Relaxed structures from a DFT study of SiBrI3 adsorbed on Si-terminated hexagonal MoSi2(10-11)

They can include metastable forms and reference structures, such as a clean host or a free molecule. Learned potentials proposed many of the starting structures, and made any amorphous part.

A slab (BrI3Mo18Si43), relaxed in rev-vdW-DF2 with the first 27 atoms held:
65
Lattice="10.3614 0 0 -1.1248 10.3002 0 0 0 25" pbc="T T F"
Si 4.466 0.665 6
Si 9.451 2.389 6.018
Si 7.545 4.098 6
Si 2.169 5.822 6.018
Si 0.262 7.532 6
Si 5.248 9.255 6.018
Si 1.502 1.751 6.596
Si 4.58 5.184 6.596
Si 7.659 8.617 6.596
Si 7.383 1.099 7.139
Mo 5.476 2.832 7.148
Si 0.1 4.532 7.139
Mo 8.555 6.265 7.148
Si 3.179 7.965 7.139
Mo 1.273 9.699 7.148
Mo 9.818 0.487 7.717
Mo 2.536 3.92 7.717
Mo 5.614 7.354 7.717
Si 3.408 1.566 8.296
Mo 8.417 3.292 8.287
Si 6.487 4.999 8.296
Mo 1.134 6.726 8.287
Si -0.796 8.433 8.296
Mo 4.213 10.159 8.287
Si 0.491 2.657 8.839
Si 3.57 6.09 8.839
Si 6.649 9.524 8.839
Si 1.391 0.372 9.374
Si 6.365 2.106 9.43
Si 4.47 3.806 9.375
Si 9.444 5.537 9.432
Si 7.549 7.239 9.375
Si 2.163 8.973 9.429
Si 8.771 1.48 10.084
Si 1.487 4.916 10.085
Si 4.567 8.344 10.078
Mo 2.342 2.561 10.478
Mo 5.424 5.989 10.476
Mo 8.498 9.424 10.48
Si 4.273 0.842 10.591
Si 7.355 4.272 10.592
Si 0.072 7.706 10.592
Mo 6.704 0.191 11.171
Mo 9.783 3.622 11.18
Mo 2.505 7.061 11.173
Mo 5.259 3.052 11.616
Mo 8.339 6.488 11.617
Mo 1.057 9.921 11.611
Si 0.319 1.277 11.837
Si 3.397 4.715 11.838
Si 6.47 8.147 11.837
Si 7.659 2.401 12.231
Si 0.377 5.836 12.234
Si 3.456 9.27 12.227
Si 8.768 0.014 12.832
Si 3.221 1.731 12.826
Si 1.497 3.456 12.832
Si 6.305 5.171 12.826
Si 4.575 6.884 12.826
Si 9.391 8.604 12.827
I 4.237 9.858 15.533
I 1.528 6.892 15.586
I 1.511 0.386 16.315
Si 2.167 9.036 16.611
Br 2.576 8.737 18.775

A slab (BrI3Mo18Si43), relaxed in rev-vdW-DF2 with the first 27 atoms held:
65
Lattice="10.3614 0 0 -1.1248 10.3002 0 0 0 25" pbc="T T F"
Si 4.466 0.665 6
Si 9.451 2.389 6.018
Si 7.545 4.098 6
Si 2.169 5.822 6.018
Si 0.262 7.532 6
Si 5.248 9.255 6.018
Si 1.502 1.751 6.596
Si 4.58 5.184 6.596
Si 7.659 8.617 6.596
Si 7.383 1.099 7.139
Mo 5.476 2.832 7.148
Si 0.1 4.532 7.139
Mo 8.555 6.265 7.148
Si 3.179 7.965 7.139
Mo 1.273 9.699 7.148
Mo 9.818 0.487 7.717
Mo 2.536 3.92 7.717
Mo 5.614 7.354 7.717
Si 3.408 1.566 8.296
Mo 8.417 3.292 8.287
Si 6.487 4.999 8.296
Mo 1.134 6.726 8.287
Si -0.796 8.433 8.296
Mo 4.213 10.159 8.287
Si 0.491 2.657 8.839
Si 3.57 6.09 8.839
Si 6.649 9.524 8.839
Si 1.391 0.372 9.375
Si 6.364 2.104 9.432
Si 4.471 3.805 9.375
Si 9.445 5.54 9.429
Si 7.548 7.239 9.374
Si 2.161 8.973 9.43
Si 8.769 1.483 10.085
Si 1.488 4.91 10.078
Si 4.567 8.347 10.084
Mo 2.345 2.556 10.476
Mo 5.419 5.99 10.48
Mo 8.5 9.428 10.478
Si 4.276 0.839 10.592
Si 7.354 4.273 10.592
Si 0.069 7.709 10.591
Mo 6.704 0.189 11.18
Mo 9.787 3.628 11.173
Mo 2.5 7.058 11.171
Mo 5.26 3.055 11.617
Mo 8.339 6.488 11.611
Mo 1.056 9.919 11.616
Si 0.319 1.282 11.838
Si 3.391 4.713 11.838
Si 6.476 8.144 11.837
Si 7.659 2.403 12.234
Si 0.377 5.837 12.227
Si 3.455 9.268 12.231
Si 8.779 0.022 12.832
Si 3.225 1.737 12.826
Si 1.497 3.451 12.826
Si 6.312 5.171 12.827
Si 4.564 6.881 12.832
Si 9.379 8.598 12.826
I 1.156 6.416 15.534
I 8.809 3.449 15.581
I 7.667 7.243 16.313
Si 9.447 5.593 16.608
Br -0.507 5.289 18.772

A slab (BrI3Mo18Si43), relaxed in rev-vdW-DF2 with the first 27 atoms held:
65
Lattice="10.3614 0 0 -1.1248 10.3002 0 0 0 25" pbc="T T F"
Si 4.466 0.665 6
Si 9.451 2.389 6.018
Si 7.545 4.098 6
Si 2.169 5.822 6.018
Si 0.262 7.532 6
Si 5.248 9.255 6.018
Si 1.502 1.751 6.596
Si 4.58 5.184 6.596
Si 7.659 8.617 6.596
Si 7.383 1.099 7.139
Mo 5.476 2.832 7.148
Si 0.1 4.532 7.139
Mo 8.555 6.265 7.148
Si 3.179 7.965 7.139
Mo 1.273 9.699 7.148
Mo 9.818 0.487 7.717
Mo 2.536 3.92 7.717
Mo 5.614 7.354 7.717
Si 3.408 1.566 8.296
Mo 8.417 3.292 8.287
Si 6.487 4.999 8.296
Mo 1.134 6.726 8.287
Si -0.796 8.433 8.296
Mo 4.213 10.159 8.287
Si 0.491 2.657 8.839
Si 3.57 6.09 8.839
Si 6.649 9.524 8.839
Si 1.391 0.373 9.374
Si 6.364 2.107 9.43
Si 4.47 3.806 9.375
Si 9.443 5.537 9.432
Si 7.55 7.239 9.375
Si 2.161 8.973 9.43
Si 8.768 1.482 10.085
Si 1.485 4.915 10.087
Si 4.564 8.347 10.083
Mo 2.343 2.56 10.476
Mo 5.423 5.99 10.472
Mo 8.502 9.426 10.478
Si 4.273 0.839 10.595
Si 7.352 4.273 10.597
Si 0.069 7.706 10.592
Mo 6.705 0.192 11.168
Mo 9.783 3.625 11.181
Mo 2.499 7.058 11.17
Mo 5.26 3.052 11.617
Mo 8.336 6.49 11.62
Mo 1.057 9.922 11.615
Si 0.318 1.279 11.83
Si 3.401 4.718 11.839
Si 6.475 8.152 11.834
Si 7.659 2.397 12.234
Si 0.378 5.844 12.239
Si 3.457 9.262 12.236
Si 8.767 0.019 12.83
Si 3.21 1.734 12.822
Si 1.494 3.457 12.828
Si 6.288 5.178 12.831
Si 4.564 6.895 12.818
Si 9.388 8.612 12.831
I 5.31 0.542 15.556
I 2.55 7.203 15.946
I 6.543 7.692 16.301
Si 4.349 8.687 16.741
Br 4.096 9.019 18.924

A slab (BrI3Mo18Si43), relaxed in rev-vdW-DF2 with the first 27 atoms held:
65
Lattice="10.3614 0 0 -1.1248 10.3002 0 0 0 25" pbc="T T F"
Si 4.466 0.665 6
Si 9.451 2.389 6.018
Si 7.545 4.098 6
Si 2.169 5.822 6.018
Si 0.262 7.532 6
Si 5.248 9.255 6.018
Si 1.502 1.751 6.596
Si 4.58 5.184 6.596
Si 7.659 8.617 6.596
Si 7.383 1.099 7.139
Mo 5.476 2.832 7.148
Si 0.1 4.532 7.139
Mo 8.555 6.265 7.148
Si 3.179 7.965 7.139
Mo 1.273 9.699 7.148
Mo 9.818 0.487 7.717
Mo 2.536 3.92 7.717
Mo 5.614 7.354 7.717
Si 3.408 1.566 8.296
Mo 8.417 3.292 8.287
Si 6.487 4.999 8.296
Mo 1.134 6.726 8.287
Si -0.796 8.433 8.296
Mo 4.213 10.159 8.287
Si 0.491 2.657 8.839
Si 3.57 6.09 8.839
Si 6.649 9.524 8.839
Si 1.392 0.373 9.375
Si 6.365 2.106 9.43
Si 4.47 3.806 9.374
Si 9.443 5.54 9.43
Si 7.548 7.239 9.375
Si 2.16 8.97 9.432
Si 8.768 1.48 10.082
Si 1.486 4.915 10.085
Si 4.564 8.348 10.087
Mo 2.344 2.559 10.479
Mo 5.422 5.993 10.476
Mo 8.502 9.423 10.472
Si 4.272 0.839 10.592
Si 7.351 4.272 10.595
Si 0.07 7.707 10.597
Mo 6.703 0.191 11.17
Mo 9.784 3.626 11.168
Mo 2.501 7.057 11.181
Mo 5.261 3.055 11.614
Mo 8.339 6.486 11.617
Mo 1.053 9.923 11.62
Si 0.318 1.286 11.834
Si 3.396 4.712 11.831
Si 6.479 8.151 11.84
Si 7.66 2.396 12.235
Si 0.377 5.83 12.233
Si 3.456 9.277 12.239
Si 8.768 0.028 12.817
Si 3.23 1.744 12.832
Si 1.484 3.451 12.831
Si 6.288 5.166 12.822
Si 4.573 6.89 12.828
Si 9.367 8.611 12.83
I 8.36 3.902 15.561
I 6.735 0.255 15.931
I 0.362 0.761 16.325
Si 8.521 1.745 16.744
Br 8.246 2.074 18.925

A slab (BrI3Mo18Si43), relaxed in rev-vdW-DF2 with the first 27 atoms held:
65
Lattice="10.3614 0 0 -1.1248 10.3002 0 0 0 25" pbc="T T F"
Si 4.466 0.665 6
Si 9.451 2.389 6.018
Si 7.545 4.098 6
Si 2.169 5.822 6.018
Si 0.262 7.532 6
Si 5.248 9.255 6.018
Si 1.502 1.751 6.596
Si 4.58 5.184 6.596
Si 7.659 8.617 6.596
Si 7.383 1.099 7.139
Mo 5.476 2.832 7.148
Si 0.1 4.532 7.139
Mo 8.555 6.265 7.148
Si 3.179 7.965 7.139
Mo 1.273 9.699 7.148
Mo 9.818 0.487 7.717
Mo 2.536 3.92 7.717
Mo 5.614 7.354 7.717
Si 3.408 1.566 8.296
Mo 8.417 3.292 8.287
Si 6.487 4.999 8.296
Mo 1.134 6.726 8.287
Si -0.796 8.433 8.296
Mo 4.213 10.159 8.287
Si 0.491 2.657 8.839
Si 3.57 6.09 8.839
Si 6.649 9.524 8.839
Si 1.392 0.372 9.374
Si 6.366 2.106 9.431
Si 4.47 3.806 9.373
Si 9.444 5.539 9.43
Si 7.549 7.239 9.373
Si 2.161 8.971 9.432
Si 8.772 1.477 10.078
Si 1.488 4.913 10.084
Si 4.564 8.35 10.087
Mo 2.346 2.555 10.472
Mo 5.419 5.994 10.477
Mo 8.501 9.422 10.479
Si 4.275 0.84 10.591
Si 7.353 4.277 10.591
Si 0.071 7.707 10.591
Mo 6.705 0.195 11.185
Mo 9.787 3.624 11.181
Mo 2.498 7.058 11.183
Mo 5.263 3.057 11.611
Mo 8.336 6.487 11.614
Mo 1.056 9.923 11.62
Si 0.312 1.278 11.833
Si 3.397 4.713 11.838
Si 6.474 8.147 11.836
Si 7.664 2.405 12.224
Si 0.374 5.841 12.234
Si 3.454 9.276 12.237
Si 8.774 0.014 12.83
Si 3.234 1.748 12.824
Si 1.496 3.451 12.813
Si 6.3 5.174 12.821
Si 4.572 6.889 12.831
Si 9.38 8.6 12.83
I 7.604 3.034 15.631
I 0.543 5.285 16.026
I 0.77 1.253 16.242
Si 9.784 3.223 16.772
Br 9.447 3.354 18.964
